Relaxed surfaces of Fe3Pt (P63/mmc)

Miller indices refer to the conventional cell with roughly a = 5.3 Å, c = 4.3 Å. A slab's termination, or an adsorbate's site, needn't be the most stable one. Unless it was free, the lattice is the bulk crystal's, which may come from another functional.

A (0001) slab (18 Fe and 6 Pt atoms, net moment 57.2 μB), relaxed in r2SCAN:
24
Lattice="5.2163 0 0 -2.6081 4.5174 0 0 0 25.4641" pbc="T T F"
Fe 1.299 0.75 7.126
Fe 3.917 0.75 7.126
Fe 2.608 3.017 7.126
Pt 0 3.012 7.189
Fe 0 1.508 9.369
Pt 2.608 1.506 9.351
Fe -1.302 3.763 9.369
Fe 1.302 3.763 9.369
Fe 1.317 0.761 11.605
Fe 3.899 0.761 11.605
Pt 0 3.012 11.622
Fe 2.608 2.996 11.605
Pt 2.608 1.506 13.842
Fe 0 1.521 13.859
Fe -1.291 3.757 13.859
Fe 1.291 3.757 13.859
Fe 1.306 0.754 16.095
Fe 3.91 0.754 16.095
Pt 0 3.012 16.113
Fe 2.608 3.009 16.095
Fe 0 1.5 18.338
Pt 2.608 1.506 18.275
Fe -1.309 3.767 18.338
Fe 1.309 3.767 18.338

A (10-11) slab (24 Fe and 8 Pt atoms, net moment 75.9 μB), relaxed in r2SCAN:
32
Lattice="5.2163 0 0 2.6081 6.3746 0 0 0 26.4502" pbc="T T F"
Fe 3.991 4.714 7.396
Fe 6.441 4.714 7.396
Fe 2.608 0.578 8.131
Pt 5.216 0.33 8.195
Fe 5.216 2.812 8.737
Pt 2.608 3.023 8.698
Fe 3.948 5.089 9.753
Fe 6.484 5.089 9.753
Fe 1.356 1.296 10.324
Fe 3.86 1.296 10.324
Fe 2.608 3.418 11.362
Pt 5.216 3.428 11.362
Pt 2.608 6.09 11.884
Fe 5.216 6.017 11.965
Fe 1.304 1.823 12.956
Fe 3.912 1.823 12.956
Fe 3.912 4.468 13.494
Fe 6.52 4.468 13.494
Fe 5.216 0.273 14.485
Pt 2.608 0.2 14.566
Fe 2.608 2.873 15.088
Pt 5.216 2.863 15.088
Fe 3.86 4.995 16.126
Fe 6.573 4.995 16.126
Fe 1.268 1.201 16.698
Fe 3.948 1.201 16.698
Fe 5.216 3.478 17.713
Pt 2.608 3.268 17.752
Fe 2.608 5.712 18.319
Pt 5.216 5.961 18.255
Fe 1.225 1.577 19.054
Fe 3.991 1.577 19.054

A (10-13) slab (48 Fe and 16 Pt atoms, net moment 150.7 μB), relaxed in r2SCAN:
64
Lattice="5.2163 0 0 2.6081 14.2791 0 0 0 25.3715" pbc="T T F"
Fe 3.845 11.223 7.388
Fe 6.317 11.107 7.5
Fe 4.72 2.905 7.736
Pt 2.153 2.864 7.841
Fe 5.281 8.988 7.96
Pt 2.709 9.065 7.987
Fe 0.897 0.707 8.377
Fe 3.562 0.696 8.374
Fe 1.579 6.884 8.583
Fe 4.148 6.924 8.621
Pt 2.477 12.79 8.92
Fe 5.111 12.815 8.987
Pt 5.507 4.802 9.218
Fe 2.961 4.766 9.318
Fe 4.273 10.663 9.729
Fe 6.778 10.548 9.787
Fe 4.071 2.503 10.05
Fe 1.336 2.586 10.115
Pt 5.467 8.335 10.455
Fe 2.87 8.382 10.457
Pt 2.404 0.421 10.722
Fe 5.013 0.375 10.751
Fe 3.817 6.259 11.117
Fe 1.311 6.184 11.174
Fe 6.22 12.408 11.427
Fe 3.679 12.532 11.354
Fe 5.018 4.071 11.786
Pt 2.502 4 11.868
Fe 5.322 10.294 12.138
Pt 2.746 10.354 12.115
Fe 0.827 1.947 12.533
Fe 3.539 1.804 12.573
Fe 1.782 8.007 12.838
Fe 4.286 8.15 12.798
Fe 5.111 13.939 13.234
Pt 7.687 13.88 13.256
Pt 5.322 5.954 13.504
Fe 2.806 5.883 13.586
Fe 4.212 11.825 13.945
Fe 6.754 11.702 14.018
Fe 1.297 3.77 14.198
Fe 4.007 3.695 14.255
Pt 5.421 9.533 14.65
Fe 2.811 9.579 14.621
Pt 2.357 1.619 14.916
Fe 4.954 1.572 14.914
Fe 6.488 7.368 15.256
Fe 3.753 7.452 15.322
Fe 6.16 13.57 15.643
Fe 3.655 13.685 15.585
Fe 4.864 5.188 16.054
Pt 2.317 5.152 16.154
Fe 5.322 11.418 16.385
Pt 2.739 11.443 16.452
Fe 3.677 3.03 16.751
Fe 1.029 3.07 16.789
Fe 1.711 9.247 16.994
Fe 4.262 9.258 16.998
Pt 5.115 0.889 17.385
Fe 2.543 0.966 17.411
Pt 5.671 7.091 17.531
Fe 3.104 7.049 17.636
Fe 4.116 13.126 17.871
Fe 6.587 13.01 17.984
